Relaxed structures from a DFT study of an N vacancy near the interface of Al2O3 on GaN(0001)

They can include metastable forms and reference structures, such as a clean host or a free molecule. Learned potentials proposed many of the starting structures, and made any amorphous part.

A periodic cell (Al52Ga75H4N74O79, charge -1), relaxed in HSE06:
284
Lattice="11.4785 0 0 -0.4415 11.47 0 -0.3313 -0.3754 23.6772" pbc="T T T"
N 7.875 5.49 0.044
N 0.803 10.075 0.043
N 8.755 2.449 0.12
N 2.538 3.993 0.056
N 10.965 4.775 0.122
N 6.553 0.159 0.241
N 0.338 1.676 0.185
N 4.761 6.264 0.163
N 1.693 7.053 0.25
N 6.971 8.549 0.155
N 3.915 9.352 0.186
N 10.055 7.823 0.298
N 9.164 10.884 0.281
Ga 5.171 1.471 0.67
Ga 2.165 2.175 0.676
Ga 7.37 3.731 0.682
Ga 4.331 4.459 0.726
Ga 2.556 10.612 0.748
Ga 10.489 3.003 0.787
Ga 1.239 5.231 0.793
Ga 9.592 5.992 0.817
Ga 6.568 6.742 0.778
Ga 3.487 7.561 0.827
Ga 0.354 8.342 0.848
Ga 5.674 9.817 0.839
Ga 10.975 11.327 0.806
Ga 8.312 0.725 0.865
Ga 8.694 9.078 0.891
N 2.121 2.161 2.632
N 5.199 1.428 2.655
N 10.521 2.972 2.733
N 7.421 3.719 2.675
N 4.348 4.48 2.672
N 1.252 5.239 2.725
N 6.546 6.778 2.734
N 2.551 10.596 2.708
N 10.962 11.36 2.744
N 8.301 0.689 2.789
N 9.635 6 2.766
N 3.44 7.542 2.759
N 0.366 8.307 2.78
N 8.73 9.083 2.81
N 5.651 9.841 2.773
Ga 3.445 0.914 3.333
Ga 5.662 3.202 3.324
Ga 2.589 3.937 3.292
Ga 6.519 0.173 3.378
Ga 0.366 1.688 3.362
Ga 8.751 2.482 3.394
Ga 10.983 4.745 3.425
Ga 7.858 5.49 3.374
Ga 4.772 6.259 3.358
Ga 1.679 7.004 3.424
Ga 10.065 7.793 3.405
Ga 6.964 8.558 3.417
Ga 3.871 9.329 3.393
Ga 0.803 10.093 3.411
Ga 9.187 10.875 3.412
N 2.644 3.879 5.19
N 6.53 0.164 5.325
N 3.446 0.886 5.285
N 0.351 1.687 5.315
N 5.688 3.197 5.277
N 7.862 5.512 5.322
N 4.76 6.278 5.307
N 10.055 7.806 5.347
N 3.86 9.313 5.343
N 0.781 10.085 5.349
N 8.775 2.474 5.351
N 11.008 4.762 5.38
N 1.651 6.976 5.369
N 6.963 8.579 5.355
N 9.183 10.877 5.354
Ga 5.196 1.433 5.942
Ga 2.13 2.163 5.937
Ga 4.352 4.468 5.894
Ga 11.392 -0.089 5.997
Ga 8.297 0.687 5.979
Ga 10.548 2.997 6.023
Ga 7.427 3.733 5.968
Ga 9.635 6.017 5.988
Ga 6.526 6.786 5.962
Ga 3.396 7.519 5.993
Ga 0.345 8.288 6.002
Ga 8.739 9.089 5.989
Ga 5.623 9.853 5.974
Ga 2.543 10.599 5.979
Ga 1.384 5.115 6.091
N 4.354 4.498 7.836
N -0.107 -0.056 7.949
N 8.283 0.712 7.933
N 5.168 1.448 7.887
N 2.098 2.163 7.895
N 7.405 3.75 7.917
N 9.526 6.075 7.925
N 6.481 6.833 7.903
N 3.278 7.506 7.943
N 0.278 8.366 7.943
N 8.711 9.129 7.936
N 5.578 9.879 7.92
N 2.509 10.62 7.924
N 10.563 3.091 7.986
Ga 2.483 4.06 8.258
Ga 5.622 3.226 8.508
Ga 4.699 6.297 8.482
Ga 6.933 8.628 8.526
Ga 3.793 9.316 8.545
Ga 6.491 0.21 8.564
Ga 3.416 0.927 8.564
Ga 0.334 1.721 8.605
Ga 8.767 2.513 8.551
Ga 7.792 5.549 8.566
Ga 10.009 7.829 8.594
Ga 0.756 10.11 8.609
Ga 9.169 10.91 8.587
Ga 10.965 4.993 8.691
Ga 1.418 6.947 8.671
N 2.519 4.034 10.342
N 5.582 3.265 10.446
N 4.734 6.346 10.409
N 6.44 0.278 10.522
N 3.366 0.944 10.523
N 8.702 2.476 10.488
N 7.759 5.559 10.535
N 6.944 8.692 10.461
N 3.816 9.395 10.482
N 9.179 10.911 10.539
N 0.295 1.657 10.602
N 10.019 7.782 10.557
N 0.759 10.046 10.577
N 10.785 4.766 10.674
N 1.661 7.08 10.667
Ga 7.35 3.741 11.048
Ga 4.296 4.579 11.008
Ga 1.164 5.247 10.984
Ga 2.077 2.268 11.078
Ga 6.457 6.893 11.074
Ga 3.449 7.614 11.099
Ga 8.729 9.136 11.105
Ga 5.583 9.948 11.07
Ga 8.24 0.699 11.173
Ga 5.083 1.546 11.183
Ga 10.434 2.946 11.158
Ga 2.498 10.629 11.194
Ga -0.1 -0.173 11.294
Ga 9.474 6.051 11.306
Ga 0.288 8.271 11.281
H 8.276 0.663 12.716
O 1.123 5.007 12.838
O 6.551 7.418 12.841
O 1.862 2.444 12.937
O 7.294 3.37 12.876
O 4.733 4.796 12.879
O 3.881 7.542 12.898
O 9.039 8.985 12.939
O 5.284 10.035 12.888
O 4.668 2.006 12.994
O 10.41 2.973 13.114
O -0.274 10.703 13.099
O 2.523 10.818 13.081
O 8.984 6.165 13.166
O 0.173 7.846 13.184
Al 5.601 3.357 13.745
Al 0.577 3.53 13.74
Al 8.104 7.696 13.671
Al 5.269 8.423 13.806
Al 8.727 2.92 13.892
Al 4.03 6.091 13.897
Al 0.836 6.369 13.915
Al 4.109 10.928 13.979
Al 10.544 9.195 14.082
Al 2.991 2.349 14.334
Al 1.114 11.088 14.299
O 2.43 6.211 14.743
O 8.675 1.35 14.763
O -0.287 5.288 14.852
Al 9.341 5.771 14.924
O 6.948 8.643 14.864
O 5.574 0.485 14.996
O 4.151 3.616 14.988
O 4.244 9.448 14.994
O 5.066 6.872 15.072
O 9.605 7.66 15.127
O 3.134 0.711 15.151
O 0.466 0.751 15.2
O 6.664 2.991 15.221
O 8.953 4.061 15.17
O 0.696 9.577 15.235
O 9.448 10.278 15.228
O 1.454 3.088 15.261
Al 10.184 0.532 15.364
Al 7.048 1.191 15.583
O 7.519 5.971 15.704
Al 7.969 9.655 15.932
Al 6.483 7.346 16.128
Al 7.455 4.242 16.285
Al 4.533 0.858 16.486
Al 2.457 6.521 16.478
Al 0.704 2.029 16.591
Al -0.124 5.169 16.64
O 7.262 11.103 16.552
Al 4.329 3.965 16.714
Al 4.085 9.187 16.68
O 10.377 1.558 16.786
O 0.758 6.655 16.852
O 2.634 8.225 16.85
Al 0.95 8.965 16.872
O 9.743 5.855 16.975
Al 9.577 7.634 17.04
O 7.945 8.314 17.102
O 6.173 1.453 17.202
O 3.831 2.365 17.282
O 5.909 4.514 17.372
O 3.206 5.221 17.403
O 5.331 8.072 17.365
O 10.732 8.912 17.448
O 0.154 3.653 17.467
O 4.005 10.78 17.473
O 8.516 3.835 17.763
Al 9.535 2.453 18.005
Al 7.149 0.358 18.065
O 1.531 1.412 18.116
O 1.535 9.82 18.453
O 8.516 1.168 18.728
Al 9.066 5.366 18.701
Al 3.308 2.314 18.968
O 9.68 7.218 19.023
Al 5.073 7.685 19.074
Al 10.287 9.33 19.125
Al 1.55 -0.034 19.171
Al 5.893 4.632 19.196
Al 0.334 3.489 19.34
O 5.925 10.798 19.257
O -0.619 11.046 19.299
O 2.165 3.678 19.375
O 10.72 4.97 19.425
Al 2.93 5.331 19.371
O 4.65 6.013 19.409
O 3.748 8.821 19.428
O 8.701 10.134 19.393
Al 4.107 10.656 19.368
O 10.569 2.229 19.45
O 1.664 6.645 19.451
O 3.397 0.591 19.596
Al 1.94 8.451 19.647
Al 9.879 0.523 19.68
O 4.824 3.262 19.678
O 7.538 5.197 19.707
Al -0.209 6.673 19.824
O 6.5 8.103 19.947
Al 7.128 9.688 19.874
O 0.109 8.503 20.089
O 1.59 -0.299 21.126
O 6.753 2.093 21.341
O 0.54 3.628 21.29
O 3.054 5.144 21.298
O 3.987 10.617 21.323
O 9.34 0.642 21.41
O 3.414 2.274 21.543
O 5.812 4.772 21.532
O 2.044 8.642 21.468
Al 5.254 2.934 21.557
O 8.972 3.855 21.584
O 10.777 6.309 21.558
O 7.251 9.758 21.642
Al 3.167 0.445 21.672
Al 7.608 5.126 21.658
O 8.023 6.918 21.731
O 4.836 7.641 21.738
Al 2.244 3.639 21.839
O 10.036 9.259 21.753
Al 0.486 9.586 21.775
Al 8.357 2.137 21.917
Al 10.617 4.51 21.922
Al 6.637 8.069 21.898
Al 4.487 5.895 21.985
Al 3.668 8.999 22.01
Al 8.776 10.48 22.139
Al 9.631 7.521 22.152
H -0.039 1.279 22.845
H 6.265 -0.255 22.9
H 1.36 6.714 22.91
N 3.105 0.493 23.641
N 5.279 2.85 23.638

A periodic cell (Al52Ga75H4N74O79, charge -1), relaxed in HSE06:
284
Lattice="11.4785 0 0 -0.4415 11.47 0 -0.3313 -0.3754 23.6772" pbc="T T T"
N 7.874 5.513 0.041
N 0.798 10.117 0.019
N 8.753 2.478 0.12
N 2.535 4.024 0.07
N 10.965 4.804 0.116
N 6.97 8.57 0.147
N 6.55 0.197 0.233
N 0.343 1.714 0.197
N 4.763 6.28 0.158
N 1.696 7.088 0.236
N 3.917 9.393 0.17
N 10.048 7.847 0.275
N 9.162 10.905 0.276
Ga 5.168 1.505 0.681
Ga 2.166 2.22 0.711
Ga 7.363 3.758 0.686
Ga 2.552 10.651 0.732
Ga 10.486 3.037 0.787
Ga 4.317 4.489 0.755
Ga 1.235 5.266 0.791
Ga 9.591 6.019 0.807
Ga 6.568 6.765 0.775
Ga 3.501 7.598 0.795
Ga 0.343 8.385 0.807
Ga 5.68 9.851 0.821
Ga 10.971 11.363 0.794
Ga 8.312 0.751 0.857
Ga 8.693 9.099 0.882
N 5.194 1.471 2.666
N 2.119 2.237 2.676
N 10.515 3.011 2.734
N 7.402 3.752 2.683
N 4.31 4.513 2.712
N 1.244 5.303 2.721
N 6.551 6.801 2.731
N 3.477 7.596 2.717
N 0.349 8.374 2.727
N 2.55 10.654 2.691
N 10.958 11.406 2.73
N 8.302 0.718 2.779
N 9.634 6.03 2.754
N 8.733 9.11 2.801
N 5.668 9.883 2.752
Ga 3.437 0.968 3.345
Ga 1.696 7.102 3.325
Ga 6.519 0.212 3.37
Ga 0.36 1.726 3.367
Ga 8.739 2.513 3.383
Ga 5.642 3.245 3.351
Ga 2.546 4.019 3.382
Ga 10.982 4.785 3.423
Ga 7.865 5.518 3.379
Ga 4.777 6.292 3.357
Ga 10.071 7.82 3.387
Ga 6.967 8.587 3.406
Ga 3.884 9.39 3.356
Ga 0.804 10.143 3.387
Ga 9.189 10.903 3.401
N 1.711 7.182 5.216
N 6.528 0.209 5.315
N 3.425 0.972 5.297
N 0.347 1.714 5.315
N 8.751 2.495 5.332
N 5.635 3.254 5.311
N 2.517 4.037 5.335
N 7.886 5.526 5.33
N 4.777 6.298 5.306
N 10.073 7.811 5.332
N 6.975 8.595 5.345
N 3.893 9.407 5.298
N 0.789 10.153 5.323
N 9.189 10.89 5.345
N 11.02 4.784 5.378
Ga 3.466 7.612 5.911
Ga 0.357 8.363 5.947
Ga -0.084 -0.061 5.994
Ga 8.301 0.699 5.965
Ga 5.186 1.469 5.954
Ga 2.098 2.242 5.979
Ga 10.529 2.997 5.997
Ga 7.406 3.751 5.968
Ga 4.279 4.519 5.965
Ga 9.666 6.016 6.007
Ga 6.549 6.794 5.957
Ga 8.758 9.091 5.973
Ga 5.652 9.892 5.956
Ga 2.552 10.656 5.963
Ga 1.306 5.459 6.082
N 8.283 0.643 7.913
N 5.166 1.447 7.898
N 2.072 2.15 7.928
N 10.474 2.881 7.941
N 7.376 3.728 7.916
N 4.175 4.497 7.91
N 6.562 6.774 7.899
N 3.481 7.597 7.855
N 0.345 8.319 7.897
N 8.77 9.049 7.92
N 5.642 9.876 7.899
N 2.538 10.621 7.909
N -0.523 11.342 7.946
N 9.719 5.93 7.959
Ga 1.677 6.933 8.287
Ga 6.504 0.194 8.55
Ga 8.706 2.429 8.545
Ga 5.566 3.247 8.512
Ga 4.753 6.271 8.473
Ga 6.976 8.591 8.503
Ga 3.867 9.358 8.524
Ga 3.413 0.923 8.579
Ga 0.327 1.634 8.632
Ga 2.308 3.958 8.636
Ga 7.897 5.497 8.565
Ga 10.094 7.737 8.57
Ga 0.799 10.058 8.597
Ga 9.189 10.848 8.566
Ga 11.084 4.592 8.692
N 5.626 3.233 10.438
N 4.773 6.289 10.399
N 1.676 6.949 10.418
N 6.979 8.648 10.436
N 6.472 0.222 10.497
N 3.391 0.894 10.54
N 8.722 2.418 10.487
N 7.797 5.515 10.526
N 10.055 7.721 10.526
N 3.839 9.342 10.467
N 9.209 10.858 10.514
N 0.334 1.599 10.642
N 2.618 3.923 10.595
N 0.801 9.98 10.565
N 10.811 4.7 10.68
Ga 7.385 3.696 11.047
Ga 1.198 5.162 10.98
Ga 6.491 6.853 11.048
Ga 3.446 7.536 11.017
Ga 5.614 9.895 11.045
Ga 4.371 4.531 11.081
Ga 8.771 9.08 11.066
Ga 8.266 0.635 11.166
Ga 5.138 1.5 11.159
Ga 2.115 2.171 11.23
Ga 10.451 2.879 11.18
Ga 0.35 8.169 11.171
Ga 2.532 10.58 11.197
Ga 9.509 5.997 11.291
Ga -0.515 11.229 11.28
H 8.304 0.576 12.707
O 1.123 5.001 12.845
O 6.546 7.397 12.813
O 3.84 7.484 12.845
O 4.812 1.897 12.945
O 7.313 3.355 12.879
O 4.772 4.762 12.938
O 9.062 8.946 12.906
O 5.302 9.991 12.864
O 1.819 2.405 13.075
O 10.39 2.955 13.125
O 0.229 7.824 13.118
O -0.258 10.687 13.087
O 2.541 10.838 13.09
O 8.982 6.143 13.152
Al 8.1 7.679 13.637
Al 5.596 3.285 13.74
Al 0.508 3.569 13.784
Al 5.25 8.379 13.775
Al 8.714 2.901 13.899
Al 4.011 6.068 13.895
Al 0.836 6.361 13.913
Al 4.152 10.907 13.928
Al 10.562 9.176 14.039
Al 1.114 11.12 14.288
Al 2.819 2.383 14.553
O 8.642 1.327 14.755
O -0.306 5.247 14.821
O 2.419 6.198 14.763
O 6.957 8.621 14.839
Al 9.321 5.753 14.909
O 5.529 0.455 15.02
O 4.109 3.557 15.01
O 5.063 6.875 15.036
O 4.225 9.42 14.958
O 9.656 7.631 15.106
O 3.042 0.736 15.238
O 0.416 0.765 15.177
O 6.648 2.973 15.23
O 8.961 4.031 15.186
O 0.707 9.61 15.223
O 9.438 10.241 15.196
Al 10.139 0.494 15.352
O 1.335 3.142 15.374
Al 7.016 1.167 15.587
O 7.509 5.946 15.67
Al 7.962 9.635 15.92
Al 6.485 7.329 16.102
Al 7.457 4.223 16.291
Al 4.495 0.834 16.502
Al 2.408 6.479 16.509
O 7.258 11.086 16.548
Al 0.61 1.957 16.632
Al -0.18 5.051 16.616
Al 4.055 9.152 16.646
Al 4.344 3.947 16.729
O 10.317 1.429 16.83
O 2.569 8.209 16.848
O 0.747 6.452 16.935
Al 0.971 9.111 16.884
O 9.719 5.832 16.962
Al 9.616 7.617 17.01
O 7.966 8.28 17.07
O 6.147 1.426 17.204
O 3.818 2.359 17.307
O 5.316 8.053 17.338
O 5.918 4.51 17.375
O 3.241 5.214 17.413
O 10.769 8.901 17.439
O -0.05 3.542 17.507
O 3.973 10.743 17.457
O 8.504 3.821 17.775
Al 9.576 2.467 18.015
Al 7.158 0.36 18.065
O 1.48 1.393 18.116
O 1.551 9.865 18.47
O 8.5 1.19 18.745
Al 9.063 5.362 18.692
Al 3.328 2.338 19.001
O 9.698 7.228 19.002
Al 5.069 7.689 19.056
Al 10.267 9.304 19.12
Al 1.525 -0.012 19.203
Al 5.898 4.649 19.199
O 5.907 10.802 19.244
O 2.137 3.683 19.344
Al 4.088 10.66 19.348
O -0.636 11.02 19.324
Al 0.31 3.469 19.379
O 10.71 4.964 19.446
Al 2.932 5.328 19.367
O 4.653 6.022 19.416
O 3.744 8.821 19.422
O 8.678 10.126 19.356
O 10.56 2.2 19.505
O 1.681 6.652 19.467
O 3.393 0.612 19.59
Al 1.94 8.456 19.645
Al 9.857 0.509 19.678
O 4.821 3.287 19.684
O 7.54 5.213 19.705
Al -0.194 6.67 19.803
O 6.49 8.109 19.935
Al 7.109 9.697 19.866
O 0.115 8.506 20.075
O 1.584 -0.263 21.13
O 0.543 3.637 21.305
O 3.057 5.141 21.294
O 3.978 10.638 21.311
O 9.314 0.639 21.41
O 6.74 2.11 21.358
O 3.407 2.297 21.535
O 5.815 4.789 21.532
O 10.78 6.327 21.546
O 2.039 8.672 21.461
Al 5.25 2.961 21.573
O 8.969 3.869 21.584
O 7.242 9.766 21.633
Al 3.167 0.47 21.674
Al 7.61 5.141 21.656
O 8.018 6.932 21.719
O 4.829 7.655 21.738
O 10.026 9.273 21.729
Al 0.478 9.612 21.756
Al 8.353 2.149 21.913
Al 2.241 3.656 21.863
Al 10.614 4.532 21.913
Al 6.631 8.079 21.891
Al 4.486 5.907 21.978
Al 3.666 9.022 21.996
Al 9.628 7.535 22.13
Al 8.764 10.487 22.137
H 6.255 -0.203 22.891
H -0.011 1.327 22.856
H 1.36 6.736 22.895
N 3.1 0.537 23.647
N 5.266 2.886 23.653

A periodic cell (Al52Ga75H4N74O79, charge -2, net moment 1 μB), relaxed in HSE06:
284
Lattice="11.4785 0 0 -0.4415 11.47 0 -0.3313 -0.3754 23.6772" pbc="T T T"
N 7.878 5.492 0.034
N 0.805 10.078 0.033
N 8.755 2.449 0.11
N 2.539 3.994 0.055
N 10.967 4.777 0.112
N 6.976 8.551 0.149
N 6.555 0.163 0.235
N 0.339 1.675 0.174
N 4.766 6.267 0.15
N 1.698 7.057 0.239
N 3.921 9.357 0.183
N 10.059 7.825 0.285
N 9.167 10.883 0.275
Ga 5.173 1.475 0.672
Ga 2.165 2.175 0.674
Ga 7.372 3.732 0.681
Ga 4.334 4.464 0.722
Ga 2.557 10.616 0.747
Ga 10.491 3.003 0.778
Ga 1.239 5.236 0.79
Ga 9.595 5.995 0.811
Ga 6.571 6.744 0.776
Ga 3.492 7.564 0.821
Ga 0.357 8.345 0.843
Ga 5.681 9.82 0.838
Ga 10.978 11.327 0.805
Ga 8.315 0.724 0.861
Ga 8.7 9.076 0.891
N 2.12 2.162 2.622
N 5.198 1.433 2.652
N 10.519 2.966 2.718
N 7.418 3.721 2.668
N 4.35 4.486 2.66
N 1.251 5.243 2.714
N 6.551 6.779 2.728
N 3.448 7.548 2.747
N 2.551 10.602 2.701
N 10.964 11.357 2.739
N 8.302 0.686 2.781
N 9.635 6.002 2.752
N 0.368 8.31 2.769
N 8.736 9.081 2.808
N 5.659 9.844 2.766
Ga 3.442 0.921 3.34
Ga 5.658 3.209 3.332
Ga 2.59 3.94 3.286
Ga 6.518 0.177 3.379
Ga 0.367 1.687 3.362
Ga 8.747 2.481 3.39
Ga 10.979 4.741 3.416
Ga 7.862 5.49 3.378
Ga 4.777 6.261 3.359
Ga 1.686 7.009 3.418
Ga 10.073 7.789 3.411
Ga 6.969 8.558 3.421
Ga 3.876 9.337 3.388
Ga 0.807 10.091 3.416
Ga 9.19 10.873 3.415
N 2.645 3.881 5.17
N 6.526 0.171 5.319
N 3.439 0.899 5.288
N 0.351 1.679 5.307
N 8.758 2.466 5.336
N 5.678 3.207 5.28
N 7.868 5.509 5.322
N 4.77 6.281 5.299
N 1.669 6.988 5.348
N 3.869 9.332 5.328
N 10.994 4.745 5.353
N 10.069 7.795 5.35
N 6.972 8.58 5.355
N 0.786 10.079 5.351
N 9.185 10.87 5.354
Ga 5.189 1.442 5.947
Ga 4.331 4.478 5.912
Ga -0.081 -0.094 6.001
Ga 8.294 0.681 5.981
Ga 2.121 2.187 5.954
Ga 10.534 2.979 6.016
Ga 7.419 3.73 5.973
Ga 9.649 5.999 5.998
Ga 6.533 6.782 5.967
Ga 3.416 7.536 5.987
Ga 0.365 8.274 6.013
Ga 8.754 9.077 5.997
Ga 5.631 9.859 5.975
Ga 2.548 10.608 5.984
Ga 1.372 5.118 6.087
N 4.309 4.523 7.846
N -0.095 -0.091 7.949
N 8.268 0.675 7.93
N 5.159 1.459 7.891
N 2.074 2.206 7.904
N 7.384 3.742 7.922
N 9.588 6.021 7.938
N 6.518 6.823 7.906
N 3.392 7.594 7.92
N 8.748 9.094 7.942
N 5.616 9.896 7.918
N 2.518 10.641 7.928
N 10.483 2.977 7.96
N 0.334 8.307 7.957
Ga 2.342 4.194 8.276
Ga 5.583 3.251 8.509
Ga 4.718 6.309 8.479
Ga 6.956 8.623 8.523
Ga 3.836 9.361 8.544
Ga 6.484 0.217 8.569
Ga 3.392 0.966 8.562
Ga 0.323 1.705 8.596
Ga 8.724 2.471 8.552
Ga 7.827 5.534 8.566
Ga 10.06 7.779 8.604
Ga 0.774 10.078 8.606
Ga 9.177 10.889 8.582
Ga 11.013 4.836 8.68
Ga 1.584 6.915 8.661
N 2.522 4.035 10.386
N 4.734 6.357 10.413
N 6.43 0.284 10.531
N 3.358 0.954 10.526
N 8.684 2.463 10.495
N 5.574 3.274 10.453
N 7.755 5.558 10.537
N 6.949 8.695 10.461
N 3.825 9.408 10.489
N 9.177 10.907 10.536
N 0.286 1.655 10.604
N 10.028 7.774 10.569
N 0.762 10.049 10.577
N 10.756 4.753 10.709
N 1.67 7.098 10.712
Ga 7.344 3.74 11.047
Ga 4.282 4.59 11.013
Ga 1.145 5.254 10.952
Ga 2.066 2.279 11.079
Ga 6.456 6.894 11.067
Ga 3.451 7.625 11.111
Ga 8.738 9.129 11.095
Ga 5.59 9.95 11.073
Ga 8.235 0.69 11.178
Ga 5.071 1.558 11.184
Ga 10.42 2.937 11.163
Ga 2.5 10.639 11.186
Ga -0.1 -0.17 11.28
Ga 9.47 6.04 11.31
Ga 0.297 8.274 11.286
H 8.273 0.636 12.721
O 1.11 4.997 12.838
O 6.548 7.426 12.839
O 7.289 3.373 12.885
O 4.734 4.812 12.893
O 3.881 7.549 12.913
O 9.036 8.992 12.939
O 5.295 10.03 12.898
O 4.652 2.026 13.006
O 1.849 2.418 12.952
O 10.403 2.95 13.131
O -0.274 10.705 13.092
O 2.53 10.833 13.082
O 8.963 6.172 13.177
O 0.163 7.857 13.208
Al 5.596 3.375 13.746
Al 0.573 3.516 13.73
Al 8.098 7.705 13.663
Al 5.269 8.414 13.807
Al 8.724 2.922 13.892
Al 4.014 6.096 13.909
Al 0.823 6.36 13.903
Al 4.116 10.911 13.972
Al 10.544 9.201 14.069
Al 2.996 2.359 14.331
Al 1.113 11.119 14.279
O 8.659 1.353 14.768
O 2.41 6.221 14.756
O -0.314 5.306 14.852
Al 9.325 5.776 14.921
O 6.947 8.639 14.871
O 5.558 0.483 14.995
O 4.141 3.632 14.996
O 4.236 9.44 14.997
O 5.063 6.871 15.079
O 9.602 7.664 15.137
O 3.112 0.732 15.169
O 0.447 0.775 15.169
O 6.649 2.995 15.232
O 8.95 4.058 15.179
O 0.709 9.627 15.244
O 9.447 10.275 15.226
Al 10.17 0.529 15.348
O 1.436 3.109 15.276
Al 7.032 1.191 15.581
O 7.51 5.964 15.714
Al 7.971 9.65 15.936
Al 6.48 7.341 16.129
Al 7.455 4.237 16.295
Al 4.516 0.855 16.483
Al 2.418 6.503 16.498
O 7.255 11.099 16.547
Al 0.689 2.01 16.58
Al -0.161 5.119 16.63
Al 4.335 3.968 16.72
Al 4.065 9.17 16.679
O 10.369 1.5 16.8
O 0.751 6.542 16.94
O 2.592 8.222 16.858
Al 0.965 9.073 16.886
O 9.723 5.852 16.988
Al 9.593 7.635 17.033
O 7.955 8.314 17.11
O 6.161 1.443 17.201
O 3.831 2.37 17.288
O 5.914 4.511 17.387
O 3.227 5.228 17.416
O 5.323 8.068 17.365
O 0.069 3.6 17.473
O 10.758 8.91 17.45
O 3.989 10.771 17.465
O 8.518 3.823 17.77
Al 9.566 2.456 18
Al 7.155 0.362 18.06
O 1.519 1.405 18.107
O 1.553 9.853 18.468
O 8.516 1.176 18.726
Al 9.068 5.363 18.698
Al 3.317 2.324 18.973
O 9.697 7.239 19.028
Al 5.074 7.686 19.075
Al 10.278 9.307 19.133
Al 1.54 -0.016 19.188
Al 5.898 4.637 19.206
O 5.92 10.801 19.249
Al 0.328 3.479 19.346
O -0.623 11.03 19.31
O 2.155 3.68 19.354
O 10.72 4.968 19.429
Al 2.936 5.329 19.367
O 4.656 6.017 19.424
O 3.75 8.824 19.421
O 8.694 10.132 19.378
Al 4.101 10.661 19.356
O 10.572 2.213 19.469
O 1.684 6.65 19.476
O 3.398 0.603 19.595
Al 1.948 8.456 19.648
Al 9.872 0.513 19.673
O 4.822 3.269 19.682
O 7.545 5.205 19.706
Al -0.19 6.671 19.81
O 6.503 8.104 19.941
Al 7.122 9.691 19.867
O 0.126 8.507 20.085
O 1.59 -0.284 21.128
O 6.753 2.097 21.331
O 0.545 3.629 21.288
O 3.061 5.135 21.294
O 3.989 10.623 21.314
O 9.332 0.636 21.404
O 3.412 2.278 21.539
O 5.819 4.775 21.523
O 10.786 6.312 21.548
O 2.053 8.658 21.466
Al 5.256 2.938 21.561
O 8.975 3.856 21.577
O 7.25 9.761 21.635
Al 3.171 0.451 21.672
Al 7.614 5.129 21.66
O 8.028 6.921 21.724
O 4.839 7.647 21.732
O 10.035 9.26 21.734
Al 2.245 3.64 21.846
Al 0.49 9.593 21.769
Al 8.357 2.137 21.909
Al 10.621 4.514 21.913
Al 6.642 8.071 21.896
Al 4.491 5.898 21.973
Al 3.675 9.008 22.011
Al 9.638 7.521 22.141
Al 8.776 10.478 22.136
H -0.034 1.274 22.834
H 6.264 -0.249 22.894
H 1.363 6.718 22.9
N 3.109 0.496 23.634
N 5.28 2.853 23.629
